Crystal record: Pb4N2HBr (R-3m)

This crystal was modelled from Sr4N2HBr (R-3m; itself a constructed crystal) by replacing Sr by Pb.

Method
r2SCAN: meta-GGA DFT (VASP), gave the structure
PBEsol: plane-wave DFT (VASP), relaxed for itself
RPA@r2SCAN: random-phase approximation (VASP), at the r2SCAN geometry

Computing times, on virtual CPUs of a shared Intel Xeon server
Method | k-points | One run
r2SCAN (VASP) | 10×10×10 | 2.8 min on 8 CPUs
PBEsol (VASP) | 10×10×10 | 3.3 min on 4 CPUs
LAK (VASP) | 10×10×10 | 27 min on 2 CPUs
TASK (VASP) | 10×10×10 | 9.4 min on 2 CPUs
HSE06 (VASP) | 10×10×10 | 4.4 h on 16 CPUs
RPA@r2SCAN (VASP) | n/a | 9.8 h on 16 CPUs
One run is the wall time to compute the 8-atom cell from scratch, at fixed geometry with those k-points, plus any analysis of its bands, orbitals and charges, which differs between methods. HSE06 (VASP) takes its exact exchange from every second k-point along each axis. The RPA's time for a cell covers about twenty starts of its program, on the primitive cell and several k-meshes, which count as one run.

A machine-learned potential finds that this structure, once disturbed, distorts and gains at least 67 meV per atom. The formation energy's elemental references include the Br2 molecule. The RPA's numerical error is about 5 meV per atom in a crystal with a clear gap and 15 in one without, or at times three times that, so it doesn't resolve smaller differences. The density of states is a broadened average over interpolated bands, and can be 20% or more from the value at the Fermi level itself.

Properties
Formation energy (eV/atom): r2SCAN gives 0.199, PBEsol gives 0.212, RPA@r2SCAN gives 0.272
Volume per atom (Å³): r2SCAN gives 20.70, PBEsol gives 19.87
Density of states at E_F (states/eV per atom): r2SCAN gives 0.13, PBEsol gives 0.20

It has no band gap in r2SCAN, and the states at the Fermi level are mainly Pb p and N p. It has none in HSE06 either.

Stability
At 0 K, local-orbital PBEsol in the program SIESTA finds it unstable, with imaginary vibration at the zone centre (down to 77i cm⁻¹). In r2SCAN it is unstable against its elements.

Structure
The crystal is trigonal (R-3m). Its primitive cell in POSCAR format:
Pb4N2HBr
1.0
-1.8755 3.2485 0
1.8755 3.2485 0
-1.8755 -1.0828 -13.5879
H N Br Pb
1 2 1 4
Direct
0 0 0
0.2613 0.4774 0.2161
0.7387 0.5226 0.7839
0.5 0 0.5
0.1064 0.7872 0.6808
0.8936 0.2128 0.3192
0.372 0.2559 0.8839
0.628 0.7441 0.1161